Relaxed point defects in Zn2Be3Te5 (Cmc21)

Each is one defect in a periodic cell, named by the atoms that it adds and removes. Nearby atoms may have rearranged, and its site needn't be the most stable one. Unless it was free, the lattice is the bulk crystal's, which may come from another functional.

One interstitial H atom (Be24HTe40Zn16, charge +1), loosely relaxed in r2SCAN:
81
Lattice="-8.219 0 6.787 -8.219 0 -6.787 2.0548 -17.9122 0" pbc="T T T"
Te -4.059 -13.471 -4.385
Te -8.216 -13.42 -4.379
Te -6.158 -16.785 -4.327
Te -5.964 -9.776 -4.27
Te -10.281 -2.268 -4.331
Te -6.165 -2.271 -4.329
Te -8.226 -5.664 -4.215
H -7.655 -9.466 -4.066
Be -8.222 -1.163 -3.454
Be -4.099 -1.173 -3.454
Be -8.214 -15.692 -3.448
Be -4.087 -15.723 -3.446
Zn -6.116 -12.301 -3.381
Zn -10.263 -12.165 -3.382
Be -10.296 -4.54 -3.432
Be -6.159 -4.541 -3.417
Zn -4.075 -8.117 -3.33
Zn -8.616 -7.996 -3.251
Te -14.393 -4.515 -0.974
Te -10.275 -4.516 -0.975
Te -6.174 -4.513 -0.968
Te -2.068 -4.516 -0.976
Te -12.316 -15.664 -0.942
Te -8.21 -15.655 -0.939
Te -4.096 -15.663 -0.938
Te 0.011 -15.657 -0.939
Te -12.326 -1.154 -0.933
Te -4.107 -1.153 -0.932
Te -8.217 -1.15 -0.933
Te -10.259 -12.201 -0.782
Te -6.147 -12.23 -0.787
Te -2.042 -12.207 -0.791
Te -12.303 -8.297 -0.83
Te -8.193 -8.312 -0.769
Te -4.098 -8.297 -0.77
Be -14.373 -16.77 -0.064
Be -10.261 -16.774 -0.066
Be -6.155 -16.768 -0.063
Be -2.042 -16.771 -0.063
Be -12.308 -13.382 -0.058
Be 0.012 -13.37 -0.056
Zn -14.34 -9.718 -0.127
Be -14.382 -2.246 -0.054
Be -10.269 -2.247 -0.053
Be -6.163 -2.242 -0.051
Be -2.052 -2.245 -0.055
Be -8.213 -13.374 -0.039
Be -4.085 -13.379 -0.043
Zn -10.274 -9.691 -0.007
Zn -6.127 -9.728 -0.02
Zn -2.019 -9.693 -0.049
Zn -12.337 -5.792 -0.029
Zn -8.223 -5.782 0.005
Zn -4.124 -5.776 0.005
Zn -0.014 -5.801 -0.049
Te -8.213 -13.419 2.417
Te -4.093 -13.42 2.415
Te -10.254 -16.8 2.456
Te -6.156 -16.782 2.459
Te -2.049 -16.784 2.459
Te -10.27 -2.284 2.457
Te -6.168 -2.282 2.458
Te -2.113 -9.651 2.562
Te -10.347 -9.632 2.593
Te -6.203 -9.64 2.575
Te -12.339 -5.686 2.585
Te -8.228 -5.739 2.613
Te -4.12 -5.717 2.608
Be -8.21 -15.689 3.339
Be -4.1 -15.69 3.337
Be -8.217 -1.165 3.33
Be -4.115 -1.163 3.332
Zn -6.153 -12.154 3.365
Zn -10.267 -12.149 3.39
Zn -8.257 -8.253 3.377
Zn -4.176 -8.226 3.367
Be -10.268 -4.562 3.354
Be -6.176 -4.567 3.354
Te -8.216 -1.151 5.853
Te -6.145 -12.235 5.974
Te -8.187 -8.314 5.986

One interstitial H atom (Be24HTe40Zn16, charge -1), loosely relaxed in r2SCAN:
81
Lattice="-8.219 0 6.787 -8.219 0 -6.787 2.0548 -17.9122 0" pbc="T T T"
Te -8.224 -13.4 -4.367
Te -4.114 -13.402 -4.388
Te -6.161 -16.776 -4.334
Te -10.28 -2.299 -4.318
Te -6.164 -2.28 -4.309
Te -6.173 -9.62 -4.218
Te -8.227 -5.739 -4.177
Be -8.211 -15.677 -3.456
Be -4.114 -15.661 -3.465
Be -8.228 -1.161 -3.458
Zn -10.282 -12.123 -3.393
Zn -6.157 -12.12 -3.408
Zn -8.225 -8.251 -3.401
Zn -4.118 -8.241 -3.422
Be -10.285 -4.613 -3.379
Be -6.174 -4.578 -3.426
Be -4.105 -1.169 -3.363
Te -8.12 -15.618 -0.956
Te -14.406 -4.529 -0.958
Te -10.27 -4.485 -0.967
Te -6.192 -4.525 -0.964
Te -2.071 -4.521 -0.957
Te -12.44 -1.184 -1.007
Te -12.373 -15.619 -0.948
Te -4.043 -15.599 -0.948
Te -0.005 -15.634 -0.913
Te -8.18 -1.091 -0.941
Te -4.13 -1.143 -0.869
Te -10.294 -12.21 -0.787
Te -6.167 -12.191 -0.794
Te -2.057 -12.168 -0.785
Te -12.344 -8.309 -0.809
Te -8.234 -8.328 -0.814
Te -4.12 -8.298 -0.822
Be -14.362 -16.711 -0.086
Be -6.059 -16.701 -0.095
Be -12.377 -13.38 -0.083
Zn -12.28 -5.783 -0.055
Be -2.039 -16.741 -0.034
Be -8.227 -13.349 -0.034
Be -4.101 -13.324 -0.039
Be -0.006 -13.34 -0.042
Zn -14.407 -9.666 -0.032
Zn -10.297 -9.695 -0.026
Zn -6.171 -9.675 -0.028
Zn -2.065 -9.662 -0.004
Zn -8.29 -5.814 -0.049
Zn -4.137 -5.797 -0.001
Zn -0.012 -5.804 0.005
Be -14.428 -2.258 -0.033
Be -6.189 -2.26 -0.033
Be -2.066 -2.25 -0.03
Be -10.337 -1.436 0.242
Be -9.455 -17.27 0.268
H -10.396 -0.097 0.768
Te -8.23 -13.412 2.427
Te -4.117 -13.393 2.416
Te -10.262 -16.798 2.55
Te -6.153 -16.764 2.459
Te -2.064 -16.76 2.479
Te -6.195 -2.289 2.47
Te -10.289 -9.628 2.571
Te -6.179 -9.614 2.571
Te -2.069 -9.621 2.587
Te -12.344 -5.73 2.581
Te -8.235 -5.735 2.586
Te -4.13 -5.734 2.607
Te -10.288 -2.291 2.559
Be -4.121 -1.162 3.294
Be -8.212 -15.68 3.374
Be -4.154 -15.643 3.398
Zn -10.289 -12.123 3.388
Zn -6.173 -12.113 3.379
Zn -8.237 -8.243 3.372
Zn -4.125 -8.246 3.388
Be -10.289 -4.605 3.363
Be -6.189 -4.582 3.365
Be -8.236 -1.147 3.369
Te -8.246 -1.13 5.884
Te -6.19 -12.168 5.988
Te -8.24 -8.292 5.967

One interstitial H atom (Be48HTe80Zn32, atomic moments summing to 0.6 μB), relaxed in r2SCAN:
161
Lattice="8.219 0 -13.5739 8.219 0 13.5739 -2.0548 -17.9122 6.787" pbc="T T T"
Be 8.219 -1.161 -10.237
Te 6.164 -4.512 -7.739
Te 8.216 -1.138 -7.712
Te 6.172 -12.19 -7.566
Te 8.221 -8.297 -7.599
Be 10.275 -2.237 -6.851
Be 6.164 -16.77 -6.844
Zn 6.168 -9.671 -6.795
Zn 8.22 -5.803 -6.787
Be 6.167 -2.249 -6.824
Te 8.225 -13.409 -4.357
Te 6.169 -16.78 -4.318
Te 6.173 -2.289 -4.308
Te 10.277 -2.257 -4.342
Te 6.169 -9.619 -4.202
Te 10.28 -9.632 -4.212
Te 8.223 -5.73 -4.175
Te 4.122 -5.727 -4.149
Be 10.28 -4.557 -3.505
Be 12.337 -1.152 -3.45
Be 4.117 -15.665 -3.44
Be 8.225 -15.673 -3.445
Zn 6.173 -12.113 -3.391
Zn 8.232 -8.251 -3.417
Zn 4.117 -8.249 -3.389
Be 6.182 -4.576 -3.383
Be 4.119 -1.17 -3.435
Be 8.219 -1.151 -3.447
Te 10.269 -4.357 -1.068
Te 4.111 -15.635 -0.926
Te 8.219 -15.641 -0.93
Te 6.247 -4.559 -0.922
Te 14.29 -4.571 -0.912
Te 2.055 -4.527 -0.944
Te 4.12 -1.153 -0.914
Te 8.215 -1.116 -0.917
Te 12.341 -1.113 -0.92
Te 2.058 -12.191 -0.777
Te 6.169 -12.188 -0.779
Te 10.278 -12.215 -0.783
Te 4.114 -8.296 -0.798
Te 8.225 -8.329 -0.828
Te 12.334 -8.336 -0.827
Be 6.165 -16.756 -0.058
Be 10.277 -16.754 -0.058
Be 2.059 -16.757 -0.049
Be 8.219 -13.354 -0.031
Be 4.113 -13.345 -0.03
Zn 2.06 -9.671 -0.005
Zn 6.16 -9.669 -0.002
Zn 10.275 -9.705 -0.03
Zn 4.146 -5.792 0.003
Be 2.059 -2.26 -0.045
Be 6.18 -2.279 -0.046
Be 14.37 -2.285 -0.045
Be 10.279 -2.162 -0.029
Zn 8.435 -5.871 0.061
Zn 12.095 -5.878 0.071
H 10.309 -6.459 0.516
Te 4.117 -13.403 2.43
Te 8.228 -13.4 2.428
Te 12.337 -13.403 2.43
Te 2.064 -16.785 2.477
Te 6.172 -16.773 2.468
Te 10.281 -16.773 2.468
Te 2.059 -2.28 2.468
Te 6.174 -2.28 2.468
Te 10.278 -2.278 2.48
Te 14.384 -2.28 2.471
Te 2.06 -9.62 2.587
Te 6.177 -9.615 2.588
Te 10.278 -9.614 2.57
Te 14.383 -9.617 2.591
Te 0.006 -5.725 2.617
Te 4.116 -5.728 2.617
Te 8.225 -5.716 2.658
Te 12.336 -5.717 2.666
Be 0.007 -15.676 3.347
Be 4.115 -15.667 3.346
Be 8.226 -15.662 3.346
Be 12.336 -15.666 3.346
Be 4.118 -1.164 3.337
Be 8.222 -1.157 3.348
Be 12.334 -1.157 3.347
Zn 2.061 -12.114 3.395
Zn 6.172 -12.111 3.395
Zn 10.282 -12.106 3.393
Zn 0.004 -8.246 3.382
Zn 4.116 -8.248 3.383
Zn 8.232 -8.246 3.396
Zn 12.324 -8.249 3.399
Be 2.061 -4.571 3.363
Be 6.159 -4.563 3.375
Be 10.278 -4.568 3.407
Be 14.4 -4.562 3.376
Te 2.057 -4.509 5.822
Te 6.172 -4.513 5.834
Te 0.002 -15.649 5.858
Te 4.11 -15.632 5.859
Te 8.224 -15.625 5.861
Te 12.338 -15.629 5.859
Te 10.276 -4.508 5.861
Te 4.114 -1.136 5.862
Te 8.223 -1.142 5.876
Te 12.328 -1.14 5.875
Te 2.054 -12.191 6.005
Te 6.165 -12.187 6.006
Te 10.281 -12.183 6.006
Te 4.113 -8.3 5.977
Te 8.225 -8.296 5.989
Te 12.33 -8.298 5.991
Be 2.062 -16.764 6.732
Be 6.164 -16.738 6.734
Be 10.284 -16.736 6.734
Be 0.004 -13.356 6.757
Be 4.109 -13.344 6.756
Be 8.224 -13.336 6.756
Be 12.336 -13.341 6.757
Zn 2.055 -9.671 6.771
Zn 6.169 -9.669 6.778
Zn 10.277 -9.67 6.789
Zn 4.113 -5.804 6.784
Zn 8.218 -5.804 6.819
Zn 12.335 -5.804 6.815
Be 6.165 -2.25 6.751
Be 10.276 -2.245 6.763
Te 4.12 -13.406 9.216
Te 8.227 -13.402 9.217
Te 12.337 -13.4 9.217
Te 2.064 -16.783 9.257
Te 6.172 -16.774 9.259
Te 10.282 -16.773 9.26
Te 6.166 -2.289 9.268
Te 10.279 -2.282 9.271
Te 6.172 -9.62 9.371
Te 10.279 -9.617 9.381
Te 4.117 -5.731 9.395
Te 8.215 -5.725 9.432
Be 4.116 -15.669 10.133
Be 8.226 -15.665 10.136
Be 8.221 -1.167 10.138
Zn 2.063 -12.125 10.18
Zn 6.172 -12.113 10.185
Zn 10.282 -12.111 10.186
Zn 4.11 -8.251 10.156
Zn 8.222 -8.248 10.186
Be 6.153 -4.575 10.199
Be 10.28 -4.573 10.172
Te 4.116 -15.639 12.647
Te 8.222 -15.641 12.65
Te 8.213 -1.161 12.659
Te 6.17 -12.192 12.797
Te 8.227 -8.297 12.776
Be 6.167 -16.759 13.524
Be 4.118 -13.353 13.545
Be 8.224 -13.35 13.547
Zn 6.181 -9.673 13.575
Zn 8.185 -5.791 13.573
Te 6.17 -16.784 16.05
Te 8.225 -13.409 16.007
Zn 6.172 -12.113 16.971
